Relaxed structures from a DFT study of the (301)[010] symmetric tilt grain boundary in rutile SnO2

They can include metastable forms and reference structures, such as a clean host or a free molecule. Learned potentials proposed many of the starting structures, and made any amorphous part.

One form of the boundary (88 O and 44 Sn atoms), relaxed in r2SCAN:
132
Lattice="4.7596 0 0 0 10.7169 0.0002 0 -4.9821 31.6168" pbc="T T T"
Sn 0 0 0
Sn 2.38 5.358 0
O 1.446 3.519 0.108
O 0.934 8.877 0.108
O 3.822 4.706 1.319
O 3.318 10.065 1.319
Sn 0 2.866 1.42
Sn 2.38 8.224 1.42
O 0.937 1.027 1.528
O 1.443 6.385 1.528
O 3.316 2.215 2.738
O 3.824 7.573 2.738
Sn 2.384 0.375 2.85
Sn 4.756 5.734 2.85
O 0.933 3.897 2.944
O 1.446 9.256 2.944
O 3.815 -0.282 4.186
O 3.324 5.076 4.186
Sn 2.37 3.243 4.256
Sn 0.01 8.601 4.256
O 1.428 1.409 4.359
O 0.952 6.767 4.359
O 3.795 2.567 5.59
O 3.344 7.925 5.59
Sn 0.022 0.744 5.718
Sn 2.357 6.102 5.718
O 1.414 4.274 5.767
O 0.966 9.633 5.767
O 3.376 0.097 7.068
Sn 4.721 3.62 7.056
O 3.764 5.455 7.068
Sn 2.418 8.978 7.056
O 1.033 1.806 7.174
O 1.347 7.164 7.174
O 1.472 -0.809 8.615
Sn 2.358 1.135 8.615
O 3.531 2.813 8.615
O 0.907 4.55 8.615
Sn 0.022 6.493 8.615
O 3.608 8.171 8.615
O 1.034 1.806 10.056
O 1.346 7.165 10.056
O 3.377 0.097 10.162
Sn 4.721 3.62 10.174
O 3.763 5.455 10.162
Sn 2.419 8.978 10.174
O 0.967 -1.084 11.464
Sn 0.023 0.744 11.512
O 1.413 4.275 11.464
Sn 2.357 6.102 11.512
O 3.794 2.566 11.639
O 3.345 7.925 11.639
O 1.427 1.41 12.874
O 0.953 6.768 12.874
O 3.814 -0.283 13.042
Sn 2.37 3.243 12.973
O 3.325 5.076 13.042
Sn 0.01 8.602 12.973
O 1.444 -1.459 14.288
O 0.936 3.9 14.288
Sn 2.386 0.376 14.382
Sn 4.753 5.734 14.382
O 3.32 2.215 14.489
O 3.82 7.573 14.489
O 0.945 1.03 15.709
O 1.435 6.389 15.709
Sn 2.38 -2.491 15.808
Sn 0 2.868 15.808
O 3.325 -0.653 15.908
O 3.815 4.705 15.908
O 0.94 -1.838 17.128
O 1.44 3.521 17.128
Sn 0.007 0.001 17.235
Sn 2.373 5.36 17.235
O 3.824 1.836 17.329
O 3.316 7.194 17.329
Sn 4.75 -2.866 18.644
O 1.434 0.66 18.575
Sn 2.39 2.492 18.644
O 0.946 6.018 18.575
O 3.806 -1.032 18.743
O 3.333 4.326 18.743
O 1.414 -2.189 19.978
O 0.965 3.169 19.978
Sn 2.403 -0.367 20.105
Sn 4.737 4.992 20.105
O 3.347 1.461 20.153
O 3.792 6.819 20.153
Sn 2.341 -3.243 21.443
Sn 0.039 2.116 21.443
O 0.997 0.28 21.455
O 1.383 5.639 21.455
O 3.413 -1.429 21.561
O 3.726 3.929 21.561
O 1.152 -2.435 23.002
Sn 4.738 -0.758 23.002
O 3.852 1.186 23.002
O 1.228 2.923 23.002
Sn 2.402 4.601 23.002
O 3.287 6.544 23.002
O 3.413 -1.429 24.443
O 3.726 3.93 24.443
O 0.996 0.28 24.549
O 1.384 5.639 24.549
Sn 2.341 -3.242 24.561
Sn 0.039 2.116 24.561
O 3.794 -3.897 25.85
Sn 2.402 -0.366 25.899
O 3.346 1.461 25.85
Sn 4.737 4.992 25.899
O 1.416 -2.189 26.027
O 0.964 3.169 26.027
O 3.808 -1.032 27.258
O 3.332 4.327 27.258
Sn 4.75 -2.866 27.361
O 1.436 0.659 27.431
Sn 2.39 2.493 27.361
O 0.944 6.018 27.431
O 3.313 -3.52 28.673
O 3.826 1.839 28.673
Sn 0.004 0.002 28.767
Sn 2.376 5.36 28.767
O 0.936 -1.838 28.879
O 1.444 3.521 28.879
O 3.316 -0.65 30.089
O 3.823 4.709 30.089
Sn 2.38 -2.489 30.197
Sn 0 2.87 30.197
O 1.442 -4.329 30.297
O 0.938 1.029 30.297
O 3.825 -3.142 31.509
O 3.314 2.217 31.509
